Relaxed surfaces of FeGa (R-3m)

Miller indices refer to the conventional cell with roughly a = 12.5 Å, c = 7.7 Å. A slab's termination, or an adsorbate's site, needn't be the most stable one. Unless it was free, the lattice is the bulk crystal's, which may come from another functional.

A (11-20) slab with O added as an adsorbate (26 Fe, 26 Ga and 1 O atoms, net moment 58.8 μB), relaxed in RPBE with the first 26 atoms held:
53
Lattice="7.7413 0 0 2.6303 7.3599 0 0 0 25.3527" pbc="T T F"
Ga 1.428 2.254 5.679
Ga 8.944 5.106 5.679
Ga 6.176 2.541 5.91
Ga 4.195 4.819 5.91
Fe 5.245 0.082 6.274
Fe 5.127 7.278 6.274
Ga 0 0 6.68
Fe 3.796 2.049 6.822
Fe 6.576 5.311 6.822
Ga 7.77 3.382 8.121
Ga 2.602 3.978 8.121
Fe 5.186 3.68 8.223
Fe 6.054 1.308 8.27
Fe 1.718 1.427 8.323
Fe 8.654 5.933 8.323
Fe 4.318 6.052 8.27
Ga 3.871 0 8.389
Fe 3.77 2.17 9.64
Fe 6.602 5.19 9.64
Ga 0 0 9.685
Ga 6.207 2.69 10.433
Ga 4.165 4.67 10.433
Fe 5.289 0.184 10.49
Fe 5.082 7.176 10.49
Ga 1.435 2.258 10.73
Ga 8.937 5.102 10.73
Ga 3.753 1.427 12.122
Ga 6.625 5.935 12.128
Ga 6.701 0.984 12.421
Fe 7.637 3.496 12.369
Fe 2.74 3.867 12.376
Ga 3.624 6.361 12.401
Fe 1.401 1.518 13.188
Ga 5.187 3.676 13.166
Fe 8.949 5.824 13.239
Fe 3.482 2.244 14.54
Ga 1.322 3.673 14.48
Fe 6.894 2.384 14.59
Fe 3.496 4.968 14.608
Fe 6.909 5.104 14.562
Ga 5.239 7.061 14.579
Fe 2.627 7.345 14.6
Ga 5.178 0.3 14.737
Fe 1.423 1.589 15.948
Ga 5.189 3.611 16.142
Fe 8.978 5.748 16.088
Fe 7.707 3.51 16.692
Fe 2.687 3.675 16.682
Ga 3.69 6.371 16.847
Ga 6.791 1.081 16.927
Ga 6.375 6.001 17.087
Ga 3.792 1.398 17.167
O 9.018 4.511 17.617

A (11-20) slab (26 Fe and 26 Ga atoms, net moment 58.7 μB), relaxed in RPBE with the first 26 atoms held:
52
Lattice="7.7413 0 0 2.6303 7.3599 0 0 0 25.3527" pbc="T T F"
Ga 1.428 2.254 5.679
Ga 8.944 5.106 5.679
Ga 6.176 2.541 5.91
Ga 4.195 4.819 5.91
Fe 5.245 0.082 6.274
Fe 5.127 7.278 6.274
Ga 0 0 6.68
Fe 3.796 2.049 6.822
Fe 6.576 5.311 6.822
Ga 7.77 3.382 8.121
Ga 2.602 3.978 8.121
Fe 5.186 3.68 8.223
Fe 6.054 1.308 8.27
Fe 1.718 1.427 8.323
Fe 8.654 5.933 8.323
Fe 4.318 6.052 8.27
Ga 3.871 0 8.389
Fe 3.77 2.17 9.64
Fe 6.602 5.19 9.64
Ga 0 0 9.685
Ga 6.207 2.69 10.433
Ga 4.165 4.67 10.433
Fe 5.289 0.184 10.49
Fe 5.082 7.176 10.49
Ga 1.435 2.258 10.73
Ga 8.937 5.102 10.73
Ga 3.757 1.418 12.125
Ga 6.62 5.939 12.126
Ga 6.72 0.987 12.421
Fe 7.642 3.495 12.371
Fe 2.735 3.863 12.369
Ga 3.656 6.371 12.42
Fe 1.42 1.513 13.211
Ga 5.189 3.678 13.169
Fe 8.96 5.844 13.214
Fe 3.475 2.254 14.529
Ga 1.321 3.677 14.472
Fe 6.908 5.102 14.527
Fe 0.007 0.002 14.627
Fe 6.88 2.37 14.587
Fe 3.503 4.99 14.585
Ga 5.164 0.296 14.735
Ga 5.222 7.061 14.728
Fe 1.396 1.627 16.03
Fe 8.992 5.73 16.033
Ga 5.193 3.675 16.175
Fe 7.691 3.591 16.588
Fe 2.698 3.763 16.584
Ga 6.756 1.129 16.944
Ga 3.634 6.223 16.945
Ga 3.76 1.423 17.171
Ga 6.625 5.933 17.175
